Relaxed point defects in Ga2O3 (Pnma)

Each is one defect in a periodic cell, named by the atoms that it adds and removes. Nearby atoms may have rearranged, and its site needn't be the most stable one. Unless it was free, the lattice is the bulk crystal's, which may come from another functional.

One interstitial H atom (Ga48HO72, charge +1), loosely relaxed in r2SCAN+rVV10:
121
Lattice="5.8029 -9.0988 0 5.8029 9.0988 0 0 0 11.8165" pbc="T T T"
O 6.379 -5.312 0.923
O 6.377 -2.276 0.918
O 6.373 0.759 0.924
O 6.376 3.794 0.919
O 6.38 6.831 0.921
O 3.775 -5.309 0.953
O 3.778 -2.275 0.954
O 9.58 -2.269 0.951
O 0.585 0.761 0.967
O 3.773 0.758 0.954
O 9.589 0.76 0.965
O 3.776 3.794 0.953
Ga 4.986 -6.817 1.098
Ga 4.987 -3.794 1.074
Ga 4.986 -0.758 1.071
Ga 10.793 -0.759 1.099
Ga 4.981 2.277 1.07
Ga 4.986 5.312 1.072
Ga 7.988 -5.302 1.866
Ga 2.185 -2.279 1.864
Ga 7.986 -2.276 1.865
Ga 2.204 0.757 1.898
Ga 7.987 0.759 1.864
Ga 7.984 3.793 1.868
O 7.974 -3.791 2.912
O 2.178 -0.768 2.914
O 7.973 -0.759 2.902
O 2.179 2.283 2.913
O 7.972 2.276 2.903
O 7.972 5.309 2.912
O 5.08 -6.817 3.018
O 5.077 -3.795 3.003
O 5.072 -0.76 2.996
O 10.884 -0.76 3.017
O 5.071 2.28 2.996
O 5.075 5.317 3.001
Ga 5.088 -2.275 4.038
Ga 5.097 0.76 4.028
Ga 10.901 0.761 4.049
Ga 5.089 3.797 4.034
Ga 5.091 -5.301 4.06
Ga 5.087 6.823 4.058
Ga 7.89 -3.792 4.839
Ga 2.1 -0.756 4.828
Ga 7.885 -0.761 4.825
Ga 2.106 2.276 4.829
Ga 7.883 2.28 4.826
Ga 7.889 5.309 4.84
O 3.473 -5.308 4.99
O 6.684 -5.315 4.977
O 3.481 -2.271 4.992
O 6.679 -2.274 4.954
O 9.276 -2.271 4.992
O 0.887 0.762 4.966
O 3.489 0.758 4.98
O 6.682 0.76 4.95
O 9.274 0.76 4.968
O 3.484 3.792 4.992
O 6.677 3.793 4.955
O 6.681 6.833 4.976
O 8.137 -3.788 6.84
O 2.345 -0.742 6.835
O 8.141 -0.742 6.843
O 2.345 2.263 6.835
O 8.139 2.264 6.844
O 8.136 5.309 6.841
O 4.913 -6.828 6.86
O 4.934 -3.796 6.875
O 4.937 -0.756 6.884
O 10.719 -0.748 6.863
Ga 9.488 0.761 6.931
O 4.934 2.276 6.885
O 4.934 5.319 6.876
Ga 3.71 -5.299 6.983
Ga 3.736 -2.279 6.977
Ga 9.516 -2.276 6.983
Ga 3.746 0.759 6.968
Ga 3.735 3.802 6.979
Ga 6.533 -6.755 7.687
Ga 0.732 -0.823 7.688
Ga 6.528 -3.78 7.78
Ga 6.531 -0.76 7.782
Ga 6.528 2.277 7.781
Ga 6.527 5.298 7.782
O 6.533 -5.31 8.808
O 6.541 -2.271 8.823
O 0.515 0.761 8.785
O 6.59 0.758 8.819
O 6.539 3.788 8.823
O 6.534 6.831 8.808
O 3.637 -5.312 8.916
O 3.636 -2.274 8.902
O 9.441 -2.265 8.915
O 3.565 0.759 8.895
O 9.643 0.758 8.941
H 11.042 0.761 8.861
O 3.636 3.796 8.903
Ga 3.621 -3.784 9.948
Ga 3.627 -0.759 9.937
Ga 3.625 2.278 9.935
Ga 3.622 5.307 9.948
Ga 9.422 -0.789 10.003
Ga 9.418 2.307 10
Ga 6.616 -5.302 10.745
Ga 6.618 -2.279 10.748
Ga 6.614 3.799 10.749
Ga 6.62 6.825 10.745
O 7.828 -3.793 10.846
O 2.018 -0.746 10.819
Ga 0.847 0.762 10.842
Ga 6.604 0.759 10.754
O 2.017 2.269 10.82
O 7.827 5.312 10.846
O 5.242 -6.834 10.905
O 5.232 -3.795 10.887
O 5.229 -0.751 10.882
O 7.824 -0.749 10.856
O 11.049 -0.741 10.905
O 5.226 2.27 10.882
O 7.821 2.268 10.855
O 5.232 5.315 10.887

One interstitial H atom (Ga48HO72, charge -1), loosely relaxed in r2SCAN+rVV10:
121
Lattice="5.8029 -9.0988 0 5.8029 9.0988 0 0 0 11.8165" pbc="T T T"
O 6.397 -5.303 0.933
O 6.316 -2.325 0.915
H 8.029 -0.76 0.861
O 0.617 0.755 0.924
O 6.312 0.811 0.914
O 6.399 3.785 0.935
O 6.421 6.828 0.924
O 3.796 -5.307 0.984
O 3.765 -2.27 0.966
O 9.682 -2.334 1.002
O 3.762 0.755 0.965
O 9.677 0.82 1.005
O 3.793 3.792 0.983
Ga 5.036 -6.803 1.103
Ga 4.983 -3.785 1.082
Ga 4.988 -0.756 1.068
Ga 10.802 -0.754 1.075
Ga 4.98 2.27 1.079
Ga 5.04 5.286 1.102
Ga 8.006 -2.112 1.815
Ga 7.999 0.589 1.816
Ga 8.001 -5.238 1.891
Ga 2.197 -2.293 1.897
Ga 2.195 0.769 1.897
Ga 8.004 3.716 1.892
O 7.978 -3.691 2.885
O 2.183 -0.761 2.923
O 7.974 2.17 2.885
O 2.184 2.31 2.911
O 7.987 5.267 2.912
O 5.108 -6.806 3.036
O 5.077 -3.782 3.02
O 5.085 -0.757 3.011
O 10.889 -0.757 3.016
O 5.076 2.269 3.02
O 5.109 5.294 3.035
O 7.956 -0.762 3.126
Ga 10.882 0.763 4.049
Ga 5.103 -5.29 4.066
Ga 5.116 -2.269 4.059
Ga 5.113 0.755 4.058
Ga 5.101 3.779 4.066
Ga 5.082 6.824 4.052
Ga 7.912 -3.764 4.813
Ga 2.092 -0.758 4.841
Ga 7.91 2.246 4.813
Ga 2.09 2.283 4.835
Ga 7.896 5.295 4.836
O 0.886 0.762 4.944
O 6.692 6.818 4.945
O 3.481 -5.319 4.979
O 6.704 -5.284 4.954
O 3.487 -2.275 4.986
O 9.302 -2.284 5.034
Ga 7.862 -0.759 4.955
O 3.486 0.758 4.986
O 9.299 0.766 5.033
O 3.48 3.801 4.98
O 6.703 3.765 4.954
O 6.655 -2.298 5.057
O 6.654 0.78 5.056
O 8.15 -3.8 6.839
O 2.338 -0.757 6.832
O 2.33 2.276 6.831
O 8.148 2.283 6.839
O 8.135 5.307 6.832
O 4.95 -6.812 6.864
O 4.918 -3.811 6.861
O 4.938 -0.759 6.894
O 8.143 -0.756 6.902
O 10.746 -0.757 6.895
O 4.917 2.293 6.862
O 4.951 5.298 6.865
Ga 3.71 -5.317 6.982
Ga 3.735 -2.278 6.974
Ga 9.547 -2.286 6.998
Ga 3.732 0.761 6.975
Ga 9.547 0.774 6.997
Ga 3.712 3.802 6.982
Ga 6.525 -3.808 7.741
Ga 6.524 2.286 7.743
Ga 6.532 -6.825 7.785
Ga 0.741 -0.758 7.789
Ga 6.523 -0.761 7.844
Ga 6.534 5.306 7.786
O 6.546 -5.307 8.812
O 6.48 -2.32 8.806
O 0.741 0.759 8.823
O 6.479 0.798 8.808
O 6.547 3.787 8.813
O 6.544 6.823 8.822
O 3.638 -5.316 8.91
O 3.618 -2.276 8.899
O 9.481 -2.296 8.913
O 3.617 0.762 8.899
O 9.48 0.784 8.911
O 3.638 3.803 8.909
Ga 3.628 -3.793 9.935
Ga 3.617 -0.756 9.935
Ga 9.45 -0.754 9.916
Ga 3.627 2.28 9.935
Ga 9.436 2.28 9.976
Ga 3.637 5.303 9.977
O 7.762 -0.758 10.592
Ga 6.626 -5.302 10.746
Ga 6.6 -2.287 10.744
Ga 6.601 0.772 10.744
Ga 6.627 3.787 10.747
O 2.025 -0.756 10.833
Ga 0.829 0.767 10.756
O 2.037 2.284 10.843
O 7.841 5.301 10.842
Ga 6.634 6.82 10.756
O 5.252 -6.81 10.895
O 5.224 -3.811 10.881
O 7.833 -3.786 10.856
O 5.212 -0.757 10.882
O 11.038 -0.756 10.891
O 5.223 2.295 10.881
O 7.833 2.272 10.857
O 5.256 5.296 10.895
